Relaxed crystal structures

Mn2HF3 (Amm2), relaxed in r2SCAN+U:
{"group": "Amm2", "cell": {"a": 3.232, "b": 6.974, "c": 6.573}, "sites": [["Mn", "2a", 0, 0, 0], ["Mn", "2b", 0.5, 0, 0.465], ["H", "2a", 0, 0, 0.2903], ["F", "2a", 0, 0, 0.6796], ["F", "4e", 0.5, 0.3018, 0.4853]]}

K2Mn2HF5 (P4/mmm), relaxed in r2SCAN+U:
{"group": "P4/mmm", "cell": {"a": 4.231, "c": 7.947}, "sites": [["K", "1c", 0.5, 0.5, 0], ["K", "1d", 0.5, 0.5, 0.5], ["Mn", "2g", 0, 0, 0.2366], ["H", "1a", 0, 0, 0], ["F", "1b", 0, 0, 0.5], ["F", "4i", 0, 0.5, 0.2456]]}

Mn2OF2 (Cc), relaxed in r2SCAN+U:
{"group": "Cc", "cell": {"a": 9.159, "b": 5.784, "c": 5.81, "beta": 124.91}, "sites": [["Mn", "4a", 0, 0.1865, 0], ["Mn", "4a", 0.2198, 0.2627, 0.6472], ["O", "4a", 0.4745, 0.3712, 0.8293], ["F", "4a", 0.1327, 0.4113, 0.8856], ["F", "4a", 0.2804, 0.0885, 0.3269]]}

Mn4NF5 (C2), relaxed in r2SCAN+U:
{"group": "C2", "cell": {"a": 10.436, "b": 5.316, "c": 5.728, "beta": 124.61}, "sites": [["Mn", "4c", 0.1244, 0.03, 0.9369], ["Mn", "4c", 0.4033, 0.9708, 0.65], ["N", "2a", 0, 0.2676, 0], ["F", "2b", 0, 0.1827, 0.5], ["F", "4c", 0.1919, 0.8034, 0.3138], ["F", "4c", 0.363, 0.1725, 0.2234]]}

K3Cu2Mn2F12 (P2), relaxed in r2SCAN+U:
{"group": "P2", "cell": {"a": 5.675, "b": 8.122, "c": 5.713, "beta": 90.78}, "sites": [["K", "1a", 0, 0, 0], ["K", "1a", 0, 0.4998, 0], ["K", "1d", 0.5, 0, 0.5], ["Cu", "1b", 0, 0.7479, 0.5], ["Cu", "1c", 0.5, 0.253, 0], ["Mn", "1b", 0, 0.2579, 0.5], ["Mn", "1c", 0.5, 0.7452, 0], ["F", "1b", 0, 0.5082, 0.5], ["F", "1b", 0, 0.9949, 0.5], ["F", "1c", 0.5, 0.5168, 0], ["F", "1c", 0.5, 0.9779, 0], ["F", "2e", 0.2294, 0.7567, 0.7454], ["F", "2e", 0.2529, 0.2412, 0.2365], ["F", "2e", 0.2531, 0.2416, 0.7641], ["F", "2e", 0.2649, 0.7538, 0.2255]]}

K3Mn2Pd2F12 (P1), relaxed in r2SCAN+U:
{"group": "P1", "cell": {"a": 5.919, "b": 5.904, "c": 8.25, "alpha": 90.25, "beta": 89.94, "gamma": 88.91}, "sites": [["K", "1a", 0.5, 0, 0.25], ["K", "1a", 0.0037, 0.4986, 0.2437], ["K", "1a", 0.5061, 0.0064, 0.7595], ["Pd", "1a", 0.0035, 0.0023, 0.0013], ["Pd", "1a", 0.5042, 0.503, -0.0008], ["Mn", "1a", 0.5045, 0.5022, 0.5034], ["Mn", "1a", 0.0042, 0.0014, 0.5068], ["F", "1a", 0.2398, 0.2692, 1.0049], ["F", "1a", 0.7676, 0.7365, 0.0224], ["F", "1a", 0.2917, 0.7883, 1.001], ["F", "1a", 0.7183, 0.2197, 0.0195], ["F", "1a", 0.2701, 0.2345, 0.4987], ["F", "1a", 0.742, 0.7658, 0.4818], ["F", "1a", 0.2719, 0.7363, 0.5035], ["F", "1a", 0.7382, 0.2691, 0.4881], ["F", "1a", 0.0224, 0.0018, 0.264], ["F", "1a", 0.9788, 0.0031, 0.7432], ["F", "1a", 0.4889, 0.502, 0.2708], ["F", "1a", 0.5175, 0.5025, 0.7314]]}

K2CuMnF6 (Cmc21), relaxed in r2SCAN+U:
{"group": "Cmc2_1", "cell": {"a": 8.068, "b": 11.734, "c": 5.853}, "sites": [["K", "8b", 0.2413, 0.1249, 0], ["Cu", "4a", 0, 0.1249, 0.5051], ["Mn", "4a", 0, 0.3744, 0.9911], ["F", "4a", 0, 0.0076, 0.2777], ["F", "4a", 0, 0.2424, 0.7429], ["F", "4a", 0, 0.5105, 0.2239], ["F", "4a", 0, 0.7423, 0.7441], ["F", "8b", 0.243, 0.1251, 0.5012]]}

K2CuMnF6 (P4/mbm), relaxed in r2SCAN+U:
{"group": "P4/mbm", "cell": {"a": 5.892, "c": 8.05}, "sites": [["K", "4e", 0, 0, 0.2363], ["Cu", "2d", 0, 0.5, 0], ["Mn", "2c", 0, 0.5, 0.5], ["F", "4f", 0, 0.5, 0.2425], ["F", "4g", 0.2283, 0.7283, 0], ["F", "4h", 0.2501, 0.7501, 0.5]]}
